Relaxed structures from a DFT study of a Si dangling bond (backed by two Ge and one O) near the interface of HfO2/SiO2 on Si0.75Ge0.25(001) strained to Si

They can include metastable forms and reference structures, such as a clean host or a free molecule. Learned potentials proposed many of the starting structures, and made any amorphous part.

A reaction's end (FGe22H5Hf33O131Si100), relaxed in r2SCAN:
292
Lattice="10.8885 0 0 0 10.8885 0 1.0626 -0.3853 38.1647" pbc="T T T"
O 2.843 2.738 0.069
O 8.253 8.158 0.113
Si 4.031 3.85 0.239
Si 3.972 9.329 0.151
Si 9.445 9.262 0.219
Si 1.583 1.734 0.329
F 5.581 10.774 0.277
Si 1.864 6.949 0.366
Si 7.177 6.974 0.396
Si 7.566 1.888 0.518
Si 9.187 3.631 0.496
Ge 2.794 0.007 1.488
Si 0.154 8.09 1.55
Si 8.488 0.055 1.643
Si 5.672 2.774 1.614
Ge 5.496 8.138 1.558
Si 3.018 5.445 1.678
Ge 0.064 2.736 1.779
Ge 8.273 5.402 1.752
Si 4.257 1.341 2.903
Ge 6.95 9.577 2.918
Ge 1.526 4.17 3.045
Si 9.744 6.778 3.02
Si 1.484 9.502 2.952
Si 6.89 4.089 3.144
Si 4.297 6.785 3.099
Si 9.744 1.281 3.183
Si 5.576 0.017 4.348
Ge 2.916 2.692 4.365
Si 8.319 2.702 4.431
Si 2.877 8.184 4.358
Ge 8.331 8.163 4.357
Si 0.166 5.488 4.458
Si 5.613 5.464 4.516
Si 0.234 10.82 4.467
Si 6.94 1.344 5.739
Si 1.56 1.34 5.81
Si 4.23 4.083 5.784
Si 9.701 4.077 5.796
Si 1.539 6.842 5.758
Si 6.997 6.819 5.835
Si 4.252 9.532 5.759
Si 9.701 9.508 5.77
Ge 8.323 -0.007 7.135
Ge 5.585 2.697 7.141
Si 2.938 0.019 7.169
Si 11.071 2.712 7.164
Ge 2.878 5.464 7.16
Si 8.374 5.46 7.177
Ge 11.034 8.135 7.167
Si 5.616 8.184 7.171
Si 9.705 1.355 8.528
Ge 6.968 4.102 8.543
Si 4.283 6.804 8.549
Ge 1.537 9.549 8.544
Si 4.265 1.354 8.586
Si 1.515 4.09 8.55
Si 9.694 6.786 8.601
Si 6.978 9.523 8.562
Si 5.663 0.015 9.937
Si 11.007 -0.013 9.912
Si 2.921 2.778 9.902
Si 5.603 5.454 9.946
Si 8.331 8.172 9.945
Ge 8.331 2.687 9.953
Si 11.067 5.434 9.951
Ge 2.929 8.158 9.959
Si 1.525 1.381 11.134
Si 9.675 4.099 11.289
Si 1.533 6.791 11.333
Si 6.957 6.815 11.29
Si 4.343 9.547 11.29
Si 6.975 1.329 11.4
Si 4.282 4.099 11.36
Si 9.668 9.53 11.356
Ge 2.93 0.092 12.512
Ge 11.031 2.646 12.55
Si 2.95 5.519 12.709
Ge 8.307 5.462 12.698
Si 11.069 8.168 12.686
Si 8.311 -0.036 12.804
Si 5.635 2.718 12.766
Ge 5.655 8.176 12.752
Ge 1.539 4.057 13.892
Si 1.619 9.582 13.883
Si 4.262 1.316 14.079
Si 9.745 1.305 14.073
Si 9.718 6.835 14.083
Si 6.959 4.088 14.167
Si 4.212 6.895 14.193
Ge 7.01 9.509 14.355
Si 2.62 2.489 15.238
Si 10.895 5.199 15.238
Si 0.523 0.165 15.31
Si 8.689 2.956 15.327
Si 3.234 8.754 15.359
Si 5.029 10.403 15.405
Si 5.818 5.744 15.455
Si 8.231 7.819 15.633
O 1.547 1.364 15.755
O 9.793 4.09 15.809
O 7.041 6.736 15.898
H 0.775 5.81 16.343
O 3.057 3.291 16.582
O 8.157 2.183 16.669
O 11.167 10.235 16.719
H 5.264 -0.052 16.814
O 2.452 8.635 16.833
O 5.098 5.396 16.879
O 8.88 8.059 17.131
Si 1.256 9.351 17.688
Si 2.587 3.367 18.126
O 6.467 3.544 18.066
Si 7.85 2.707 18.168
O 1.061 3.96 18.238
O 10.02 5.895 18.171
Si 5.303 4.644 18.285
Si 9.771 7.485 18.368
O 11.202 8.239 18.391
O 2.679 1.888 18.748
O 9.221 3.452 18.662
O 3.817 4.206 18.803
Si 10.496 4.475 18.812
O 1.945 10.251 18.846
O 7.446 1.49 19.127
O 5.937 5.574 19.455
Si 2.058 0.745 19.686
O 8.993 7.727 19.802
O 0.559 1.272 20.055
O 6.664 10.064 20.149
Si 7.528 0.54 20.417
O 10.727 4.721 20.384
O 9.122 0.248 20.61
O 2.92 0.56 21.038
Si 6.387 5.183 20.964
Si 10.385 1.026 21.221
O 7.832 4.528 21.237
Si 9.197 7.984 21.393
Hf 6 8.791 21.477
O 5.288 4.149 21.599
O 6.385 6.654 21.674
O 7.071 1.21 21.808
O 3.254 5.75 21.828
O 10.368 8.946 21.75
Hf 9.717 4.457 21.99
O 4.149 8.224 22.049
O 10.028 2.41 22.067
O 9.326 6.574 22.248
O 7.858 8.564 22.224
O 2.854 3.134 22.328
O 1.55 7.688 22.317
Si 3.892 4.357 22.354
O 11.042 0.273 22.501
Si 3.015 7.177 22.535
O 5.393 10.271 22.74
Hf 3.149 1.025 22.944
O 11.293 4.806 23.307
Hf 0.695 9.228 23.287
Hf 7.583 6.629 23.496
O 2.586 9.948 23.455
Hf 6.58 0.843 23.695
O 4.904 1.95 23.745
O 1.594 1.805 23.895
O 3.844 4.591 24.013
O 6.472 4.999 23.984
Hf 10.438 1.533 24.121
O 8.862 4.857 24.116
O 8.411 1.974 24.17
O 3.348 7.199 24.21
O 5.881 7.607 24.204
Hf 1.848 3.821 24.332
Hf 4.441 9.186 24.289
O 11.464 7.824 24.825
Hf 10.433 6.027 24.892
O 8.732 7.447 24.949
O 10.641 10.596 24.899
Hf 5.042 5.915 25.146
O 6.225 10.14 25.054
O 3.721 0.327 25.223
Hf 7.506 3.599 25.175
O 11.004 3.065 25.421
O 1.383 5.474 25.626
O 6.583 1.665 25.707
Hf 4.544 2.192 25.878
O 2.72 3.005 26.061
O 5.59 4.004 26.098
Hf 2.158 7.311 26.17
O 3.72 8.764 26.193
O 6.704 6.268 26.486
O 3.762 6.018 26.67
O 8.609 9.764 26.685
O 9.795 5.992 26.769
Hf 6.826 -0.249 26.916
Hf 8.305 7.581 26.944
O 1.464 0.769 27.015
O 1.289 9.115 27.032
Hf 10.529 10.412 26.951
O 8.001 3.753 27.067
Hf 3.028 10.467 27.067
O 9.933 1.445 27.196
Hf 0.948 2.71 27.317
O 4.697 0.888 27.516
O 6.499 8.814 27.721
Hf 6.517 4.913 28.055
O 1.945 6.897 28.23
O 9.982 7.943 28.18
O 7.273 1.128 28.352
O 10.398 3.909 28.359
Hf 8.885 2.492 28.534
O 2.25 3.792 28.479
O 4.911 3.67 28.629
Hf 3.387 5.473 28.653
O 8.032 6.168 28.709
Hf 9.966 5.853 28.909
O 5.232 6.391 29.01
O 2.786 9.708 29.031
O 10.631 10.329 29.038
Hf 0.843 8.507 29.14
Hf 5.606 1.876 29.365
O 0.94 1.866 29.509
O 7.308 3.465 29.562
Hf 5.775 8.329 29.553
O 5.415 10.479 29.826
O 3.738 1.501 30.059
O 11.076 6.938 30.277
O 9.29 1.88 30.431
Hf 2.373 2.971 30.355
O 2.91 5.124 30.542
O 7.395 8.212 30.527
Hf 10.916 0.489 30.741
Hf 3.611 10.357 30.686
O 9.55 4.669 30.885
O 0.94 9.357 31.05
O 4.417 8.465 31.065
O 5.865 2.498 31.401
Hf 7.942 3.243 31.548
O 1.964 0.844 31.763
O 1.068 3.686 31.806
Si 10.591 4.507 32.1
Si 7.723 8.407 32.097
O 3.515 3.382 32.222
O 7.083 4.929 32.214
Hf 11.175 7.874 32.309
O 9.896 0.092 32.429
O 9.183 7.843 32.362
O 2.406 7.219 32.455
O 7.476 9.954 32.477
Hf 2.525 5.184 32.617
Si 4.843 2.602 32.674
O 7.822 1.71 32.794
O 11.25 5.813 32.773
O 6.511 7.591 32.909
O 3.23 9.832 32.878
O 4.272 1.119 33.048
Si 8.426 0.248 33.073
O 4.739 5.943 33.089
Hf 4.076 7.948 33.124
Si 2.762 0.472 33.156
O 9.766 3.59 33.198
Si 6.39 5.936 33.236
O 5.444 3.33 34.005
O 11.198 8.742 34.093
O 1.926 0.779 34.465
O 2.469 5.198 34.576
O 7.208 5.832 34.642
O 8.297 0.084 34.702
Si 10.007 3.457 34.857
O 3.489 7.585 35.033
O 11.525 2.9 35.191
O 8.813 2.54 35.416
O 9.676 4.937 35.39
O 9.273 7.474 35.395
O 3.492 2.537 35.475
Si 5.113 2.81 35.535
Si 10.769 8.146 35.526
Si 1.959 1.963 35.584
Si 8.507 6.062 35.605
Si 2.463 6.427 35.625
Si 7.824 1.284 35.667
O 6.218 1.592 35.658
O 11.852 6.994 35.861
H 4.739 8.662 36.203
O 5.357 9.211 36.715
O 5.43 3.793 36.796
O 10.816 9.2 36.79
O 1.834 1.282 37.043
O 2.794 5.794 37.089
O 7.894 5.94 37.099
O 8.147 0.812 37.199
H 10.74 3.673 37.337
H 7.204 -0.072 37.728
O 3.817 7.855 38.144

A reaction's end (FGe22H3Hf33O130Si100), relaxed in r2SCAN:
289
Lattice="10.8885 0 0 0 10.8885 0 1.0626 -0.3853 38.1647" pbc="T T T"
O 2.837 2.773 0.081
O 8.311 8.137 0.128
Si 4.047 3.866 0.222
Si 9.474 9.275 0.201
Si 1.586 1.761 0.323
Si 1.985 7.048 0.303
Si 4.048 9.377 0.32
Si 7.208 6.979 0.397
Si 7.504 1.807 0.486
Si 9.141 3.578 0.488
Ge 2.812 0.071 1.542
Si 0.236 8.139 1.503
Si 8.512 0.055 1.635
Si 5.675 2.775 1.605
Si 3.067 5.503 1.643
Ge 5.594 8.174 1.632
Ge 8.3 5.393 1.737
Ge 0.063 2.759 1.768
Si 4.292 1.379 2.937
Ge 1.555 4.21 3.002
Si 9.804 6.792 2.967
Si 1.515 9.522 2.971
Ge 7.018 9.616 2.97
Si 6.912 4.091 3.134
Si 4.332 6.805 3.112
Si 9.764 1.294 3.176
Si 5.609 0.043 4.372
Ge 2.93 2.736 4.36
Si 8.342 2.714 4.427
Si 0.199 5.509 4.437
Si 2.909 8.202 4.37
Ge 8.399 8.163 4.351
Si 0.255 -0.044 4.472
Si 5.647 5.472 4.516
Si 1.586 1.368 5.805
Si 6.972 1.369 5.754
Si 4.255 4.106 5.788
Si 9.73 4.097 5.78
Si 7.037 6.832 5.825
Si 1.563 6.855 5.757
Si 9.737 9.521 5.777
Si 4.282 9.55 5.769
Ge 8.352 0.005 7.139
Ge 5.608 2.719 7.147
Si 2.963 0.043 7.168
Si 0.205 2.733 7.16
Ge 2.902 5.483 7.164
Si 8.406 5.474 7.172
Ge 11.066 8.149 7.173
Si 5.653 8.196 7.167
Si 9.732 1.372 8.528
Ge 6.995 4.121 8.543
Si 4.312 6.821 8.548
Ge 1.566 9.568 8.545
Si 4.289 1.372 8.589
Si 1.539 4.106 8.55
Si 9.72 6.8 8.601
Si 7.004 9.536 8.564
Si 5.686 0.028 9.936
Si 11.032 0.003 9.913
Si 2.943 2.794 9.904
Si 5.628 5.469 9.947
Si 8.356 8.184 9.946
Ge 8.354 2.701 9.952
Si 11.09 5.447 9.952
Ge 2.957 8.175 9.959
Si 1.548 1.396 11.137
Si 9.697 4.113 11.29
Si 1.556 6.805 11.33
Si 6.98 6.829 11.293
Si 4.368 9.562 11.292
Si 6.997 1.343 11.4
Si 4.304 4.113 11.361
Si 9.691 9.543 11.356
Ge 2.952 0.105 12.513
Ge 11.051 2.658 12.552
Si 2.97 5.532 12.708
Ge 8.328 5.473 12.699
Si 11.09 8.178 12.686
Si 8.331 -0.025 12.803
Si 5.655 2.729 12.766
Ge 5.676 8.189 12.754
Ge 1.557 4.07 13.893
Si 1.64 9.593 13.881
Si 4.281 1.328 14.082
Si 9.762 1.316 14.072
Si 9.738 6.846 14.085
Si 6.978 4.099 14.168
Si 4.23 6.908 14.192
Ge 7.028 9.521 14.356
Si 2.635 2.499 15.239
Si 10.912 5.208 15.241
Si 0.539 0.172 15.306
Si 8.704 2.964 15.329
Si 3.251 8.765 15.36
Si 5.047 10.414 15.408
Si 5.832 5.754 15.455
Si 8.247 7.829 15.633
O 1.563 1.371 15.749
O 9.81 4.098 15.808
O 7.056 6.746 15.893
H 0.792 5.818 16.346
O 3.063 3.298 16.585
O 8.168 2.188 16.666
O 11.179 10.239 16.712
H 5.285 -0.042 16.815
O 2.464 8.642 16.829
O 5.108 5.404 16.875
O 8.893 8.068 17.129
Si 1.266 9.356 17.686
Si 2.589 3.373 18.13
O 6.469 3.545 18.053
Si 7.853 2.71 18.166
O 1.064 3.967 18.238
O 10.027 5.9 18.166
Si 5.309 4.648 18.281
Si 9.78 7.49 18.368
O 11.212 8.243 18.387
O 9.222 3.458 18.659
O 2.68 1.895 18.752
O 3.822 4.214 18.8
Si 10.498 4.48 18.814
O 1.953 10.259 18.84
O 7.444 1.493 19.124
O 5.944 5.573 19.451
Si 2.059 0.749 19.689
O 8.997 7.731 19.797
O 0.557 1.27 20.052
O 6.659 10.065 20.144
Si 7.524 0.541 20.414
O 10.725 4.725 20.385
O 9.12 0.25 20.603
O 2.92 0.56 21.038
Si 6.383 5.183 20.964
Si 10.382 1.025 21.219
O 7.827 4.524 21.234
Si 9.192 7.984 21.391
Hf 5.994 8.793 21.474
O 5.28 4.15 21.593
O 6.381 6.654 21.67
O 10.363 8.946 21.748
O 7.066 1.208 21.805
O 3.246 5.748 21.822
Hf 9.711 4.455 21.991
O 4.142 8.221 22.04
O 10.024 2.409 22.062
O 9.317 6.573 22.243
O 7.852 8.566 22.219
O 2.849 3.131 22.324
Si 3.884 4.356 22.35
O 1.544 7.687 22.311
O 11.037 0.272 22.499
Si 3.008 7.175 22.529
O 5.386 10.27 22.737
Hf 3.143 1.024 22.948
O 11.287 4.805 23.305
Hf 0.688 9.225 23.286
Hf 7.577 6.629 23.495
O 2.58 9.945 23.45
Hf 6.573 0.841 23.695
O 4.898 1.949 23.743
O 1.585 1.804 23.893
O 3.835 4.591 24.007
O 6.465 4.999 23.977
Hf 10.43 1.53 24.121
O 8.855 4.855 24.11
O 8.403 1.972 24.165
O 3.341 7.198 24.205
O 5.874 7.607 24.199
Hf 1.841 3.819 24.332
Hf 4.433 9.185 24.287
O 11.457 7.818 24.82
Hf 10.425 6.023 24.893
O 8.726 7.444 24.948
O 10.631 10.591 24.894
Hf 5.034 5.913 25.142
O 6.215 10.138 25.051
O 3.711 0.327 25.216
Hf 7.497 3.597 25.171
O 10.995 3.064 25.417
O 1.375 5.47 25.625
O 6.576 1.662 25.705
Hf 4.537 2.188 25.881
O 2.712 3.001 26.057
O 5.582 4.002 26.087
Hf 2.151 7.307 26.169
O 3.71 8.762 26.189
O 6.695 6.261 26.48
O 3.754 6.013 26.666
O 8.597 9.759 26.682
O 9.785 5.985 26.767
Hf 6.812 -0.256 26.917
Hf 8.293 7.576 26.943
Hf 10.516 10.409 26.949
O 1.45 0.764 27.007
O 1.276 9.109 27.027
O 7.991 3.747 27.062
Hf 3.015 10.463 27.063
O 9.919 1.442 27.189
Hf 0.934 2.704 27.316
O 4.687 0.878 27.51
O 6.489 8.804 27.715
Hf 6.505 4.905 28.049
O 1.939 6.892 28.229
O 9.969 7.935 28.178
O 7.262 1.122 28.349
O 10.385 3.903 28.358
Hf 8.872 2.485 28.534
O 2.237 3.78 28.476
O 4.9 3.656 28.61
Hf 3.374 5.46 28.65
O 8.018 6.162 28.705
Hf 9.951 5.844 28.909
O 5.219 6.377 29.005
O 2.767 9.708 29.024
O 10.615 10.323 29.032
Hf 0.829 8.501 29.136
Hf 5.593 1.869 29.362
O 0.919 1.857 29.502
Hf 5.76 8.316 29.548
O 7.294 3.459 29.559
O 5.405 10.473 29.816
O 3.724 1.496 30.052
O 11.064 6.927 30.272
O 9.274 1.871 30.429
Hf 2.351 2.958 30.357
O 2.899 5.103 30.537
O 7.378 8.19 30.523
Hf 10.894 0.48 30.742
Hf 3.602 10.35 30.677
O 9.532 4.659 30.888
O 4.398 8.459 31.048
O 0.915 9.351 31.044
O 5.845 2.496 31.393
Hf 7.923 3.234 31.55
O 1.941 0.848 31.756
O 1.048 3.678 31.806
Si 10.57 4.495 32.107
Si 7.704 8.393 32.093
O 3.495 3.37 32.226
O 7.065 4.92 32.222
Hf 11.158 7.859 32.298
O 9.875 0.083 32.431
O 2.387 7.204 32.419
O 9.166 7.833 32.36
O 7.456 9.942 32.46
Hf 2.507 5.175 32.614
Si 4.826 2.591 32.668
O 7.799 1.694 32.78
O 11.227 5.803 32.777
O 6.492 7.58 32.908
O 3.204 9.828 32.856
O 4.255 1.107 33.038
Si 8.4 0.235 33.074
Si 2.742 0.466 33.145
O 4.715 5.934 33.094
Hf 4.047 7.943 33.123
O 9.744 3.577 33.203
Si 6.365 5.927 33.239
O 5.432 3.313 34
O 11.192 8.71 34.09
O 1.916 0.773 34.461
O 2.428 5.176 34.577
O 8.255 0.051 34.697
O 7.176 5.825 34.653
Si 9.966 3.423 34.865
O 3.403 7.59 34.976
O 11.496 2.878 35.202
O 8.776 2.494 35.403
O 9.629 4.902 35.408
O 9.249 7.458 35.394
O 3.478 2.535 35.479
Si 5.106 2.789 35.527
Si 10.748 8.125 35.519
Si 1.945 1.958 35.577
Si 8.48 6.048 35.607
Si 2.426 6.428 35.597
Si 7.795 1.223 35.708
O 6.187 1.561 35.663
O 11.808 6.958 35.883
O 5.436 3.785 36.781
O 10.81 9.2 36.769
O 1.844 1.271 37.043
O 2.838 5.856 37.068
O 7.869 5.966 37.111
O 8.134 0.768 37.21
F 5.788 9.59 37.167
H 10.706 3.63 37.337
O 4.011 7.906 37.998

A reaction's end (FGe22H5Hf33O131Si100), relaxed in HSE06:
292
Lattice="10.8885 0 0 0 10.8885 0 1.0626 -0.3853 38.1647" pbc="T T T"
O 2.829 2.745 0.115
Si 4.033 3.84 0.238
O 8.292 8.129 0.161
Si 9.464 9.254 0.217
Si 1.57 1.744 0.338
Si 1.948 7.018 0.318
Si 7.193 6.969 0.407
Si 4.006 9.341 0.366
Si 7.492 1.798 0.521
Si 9.121 3.562 0.522
Si 0.216 8.119 1.527
Si 8.502 0.036 1.649
Ge 2.787 0.059 1.57
Si 5.658 2.76 1.63
Si 3.048 5.481 1.651
Ge 5.581 8.153 1.655
Ge 10.935 2.741 1.786
Ge 8.278 5.381 1.757
Si 4.278 1.361 2.957
Ge 1.54 4.195 3.015
Si 9.785 6.776 2.985
Si 1.493 9.501 2.992
Ge 7.003 9.605 2.984
Si 4.309 6.782 3.125
Si 9.748 1.275 3.191
Si 6.891 4.078 3.153
Si 5.594 0.028 4.387
Ge 2.913 2.72 4.372
Si 8.328 2.701 4.435
Si 0.181 5.492 4.448
Ge 8.38 8.147 4.364
Si 2.893 8.185 4.382
Si 5.628 5.458 4.531
Si 0.239 10.828 4.488
Si 1.569 1.353 5.817
Si 6.957 1.357 5.76
Si 4.237 4.091 5.797
Si 9.714 4.081 5.789
Si 1.546 6.84 5.763
Si 7.02 6.818 5.836
Si 4.267 9.534 5.778
Si 9.72 9.506 5.787
Ge 8.336 -0.007 7.144
Si 2.949 0.03 7.173
Ge 5.593 2.705 7.152
Si 11.079 2.72 7.166
Ge 2.885 5.47 7.169
Si 8.392 5.46 7.177
Ge 11.05 8.135 7.179
Si 5.638 8.183 7.174
Si 9.719 1.359 8.531
Ge 6.981 4.109 8.546
Ge 1.552 9.556 8.548
Si 4.274 1.358 8.593
Si 1.523 4.092 8.554
Si 4.298 6.808 8.55
Si 9.705 6.785 8.605
Si 6.989 9.524 8.567
Si 5.674 0.017 9.937
Si 11.017 -0.009 9.912
Si 2.93 2.783 9.902
Si 5.613 5.458 9.946
Si 8.342 8.173 9.944
Ge 8.341 2.688 9.954
Si 11.078 5.435 9.953
Ge 2.946 8.165 9.96
Si 1.534 1.385 11.129
Si 9.685 4.104 11.287
Si 1.544 6.795 11.328
Si 6.965 6.82 11.284
Si 4.358 9.551 11.291
Si 6.982 1.331 11.4
Si 4.291 4.103 11.356
Si 9.678 9.533 11.351
Ge 2.942 0.099 12.505
Ge 11.039 2.646 12.544
Si 2.964 5.527 12.701
Ge 8.314 5.467 12.689
Ge 5.668 8.179 12.749
Si 11.078 8.17 12.677
Si 8.32 -0.037 12.796
Si 5.641 2.721 12.759
Ge 1.549 4.063 13.877
Si 1.629 9.583 13.869
Si 4.27 1.321 14.073
Si 9.75 1.304 14.063
Si 9.724 6.841 14.071
Si 6.965 4.093 14.153
Si 4.223 6.9 14.187
Ge 7.021 9.509 14.348
Si 2.624 2.493 15.227
Si 10.896 5.199 15.218
Si 0.532 0.165 15.291
Si 8.688 2.956 15.311
Si 3.244 8.76 15.343
Si 5.829 5.747 15.449
Si 5.038 10.405 15.389
Si 8.241 7.821 15.628
O 1.55 1.367 15.719
O 9.791 4.091 15.77
O 7.052 6.739 15.876
H 0.767 5.803 16.331
O 3.044 3.29 16.573
O 8.155 2.19 16.65
O 11.183 10.239 16.697
H 5.276 -0.055 16.796
O 2.466 8.647 16.814
O 5.117 5.392 16.869
O 8.891 8.057 17.12
Si 1.269 9.36 17.672
Si 2.581 3.373 18.118
O 6.466 3.535 18.052
Si 7.854 2.708 18.153
O 1.063 3.976 18.233
O 10.038 5.907 18.165
Si 5.309 4.638 18.277
Si 9.785 7.493 18.361
O 11.214 8.247 18.365
O 9.219 3.468 18.628
O 2.663 1.897 18.739
O 3.82 4.206 18.78
Si 10.496 4.483 18.808
O 1.955 10.261 18.825
O 7.462 1.49 19.111
O 5.939 5.559 19.45
Si 2.053 0.749 19.678
O 9.013 7.74 19.79
O 11.439 1.255 20.046
O 6.661 10.069 20.128
Si 7.525 0.54 20.404
O 10.707 4.71 20.379
O 9.117 0.25 20.605
O 2.917 0.571 21.023
Si 6.375 5.182 20.966
Si 10.381 1.022 21.216
O 7.815 4.525 21.244
Si 9.192 7.98 21.387
Hf 5.993 8.792 21.455
O 5.269 4.159 21.599
O 6.372 6.654 21.663
O 7.061 1.207 21.789
O 3.241 5.756 21.831
O 10.354 8.937 21.77
Hf 9.702 4.455 21.994
O 4.151 8.224 22.038
O 10.025 2.405 22.058
O 9.308 6.567 22.23
O 7.847 8.553 22.201
O 2.845 3.145 22.331
O 1.555 7.704 22.307
Si 3.878 4.367 22.358
O 11.036 0.272 22.495
Si 3.013 7.187 22.531
O 5.41 10.255 22.731
Hf 3.128 1.032 22.935
O 11.269 4.8 23.311
Hf 0.694 9.23 23.288
O 2.589 9.955 23.44
Hf 7.572 6.633 23.491
Hf 6.573 0.847 23.68
O 4.884 1.934 23.727
O 1.578 1.816 23.881
O 3.834 4.598 24.012
O 6.466 5.006 23.99
Hf 10.43 1.541 24.113
O 8.848 4.86 24.107
O 8.399 1.983 24.161
O 3.346 7.207 24.201
O 5.876 7.604 24.209
Hf 1.835 3.827 24.339
Hf 4.441 9.191 24.283
O 11.454 7.821 24.816
Hf 10.417 6.026 24.897
O 10.63 10.606 24.889
O 8.719 7.432 24.951
O 6.22 10.153 25.046
O 3.711 0.327 25.219
Hf 7.489 3.604 25.181
Hf 5.038 5.913 25.155
O 10.999 3.061 25.421
O 1.371 5.48 25.616
O 6.567 1.676 25.682
Hf 4.53 2.188 25.86
O 2.707 3.003 26.054
O 5.575 4.002 26.094
Hf 2.155 7.312 26.165
O 3.703 8.772 26.175
O 6.692 6.263 26.502
O 3.755 6.025 26.67
O 8.603 9.751 26.688
O 9.779 5.988 26.772
Hf 6.823 -0.253 26.91
Hf 10.523 10.423 26.942
O 1.454 0.767 27.013
Hf 8.298 7.57 26.954
O 1.278 9.117 27.022
O 7.973 3.752 27.076
Hf 3.019 10.466 27.065
O 9.919 1.449 27.193
Hf 0.938 2.707 27.328
O 4.68 0.903 27.502
O 6.473 8.831 27.723
Hf 6.508 4.923 28.078
O 1.946 6.899 28.213
O 9.976 7.919 28.186
O 7.25 1.132 28.338
O 10.377 3.908 28.363
Hf 8.863 2.493 28.527
O 2.236 3.794 28.481
O 4.903 3.692 28.65
Hf 3.386 5.472 28.658
O 8.028 6.166 28.725
Hf 9.965 5.853 28.919
O 5.222 6.417 29.027
O 2.801 9.682 29.017
O 10.624 10.321 29.014
Hf 0.842 8.502 29.12
Hf 5.579 1.862 29.363
O 0.917 1.871 29.494
O 7.295 3.45 29.575
Hf 5.772 8.369 29.575
O 5.385 10.501 29.812
O 3.709 1.503 30.056
O 11.106 6.928 30.263
O 9.267 1.851 30.417
Hf 2.347 2.979 30.367
O 2.888 5.12 30.535
O 7.458 8.356 30.452
Hf 10.891 0.487 30.716
Hf 3.576 10.359 30.691
O 9.54 4.645 30.924
O 0.948 9.376 31.009
O 4.467 8.531 31.134
O 5.861 2.43 31.409
Hf 7.937 3.199 31.553
O 1.897 0.903 31.749
O 1.071 3.701 31.823
Si 7.8 8.382 32.026
Si 10.592 4.507 32.133
O 3.537 3.409 32.2
O 7.04 4.827 32.265
O 9.262 7.848 32.267
Hf 11.253 7.881 32.298
O 9.9 0.06 32.429
O 2.419 7.234 32.453
Hf 2.542 5.225 32.615
O 7.495 9.878 32.588
Si 4.818 2.57 32.66
O 7.838 1.662 32.795
O 11.253 5.823 32.775
O 6.629 7.488 32.754
O 3.068 9.834 32.814
O 4.201 1.099 33.013
Si 8.452 0.219 33.103
Si 2.681 0.476 33.131
O 4.747 6.004 33.147
O 9.785 3.586 33.24
Si 6.395 5.919 33.222
Hf 4.101 8.026 33.229
O 5.413 3.264 34.011
O 11.181 8.701 34.111
H 6.267 9.662 34.075
O 5.426 9.336 34.437
O 1.88 0.794 34.46
O 2.42 5.157 34.583
O 8.274 0.056 34.732
O 7.178 5.843 34.654
Si 9.982 3.437 34.895
O 3.339 7.581 35.024
O 11.499 2.888 35.264
O 8.793 2.499 35.423
O 9.615 4.906 35.442
O 9.226 7.466 35.407
H 5.445 9.389 35.405
O 3.479 2.496 35.51
Si 5.101 2.757 35.538
Si 10.736 8.108 35.528
Si 1.938 1.947 35.599
Si 8.468 6.053 35.618
Si 2.384 6.4 35.608
Si 7.815 1.241 35.73
O 6.201 1.543 35.674
O 11.761 6.916 35.892
O 5.429 3.744 36.799
O 10.807 9.17 36.791
O 1.843 1.242 37.056
O 2.789 5.836 37.087
O 7.848 5.976 37.119
O 8.13 0.782 37.234
F 5.722 9.542 37.168
H 10.67 3.608 37.365
O 3.978 7.878 38.031
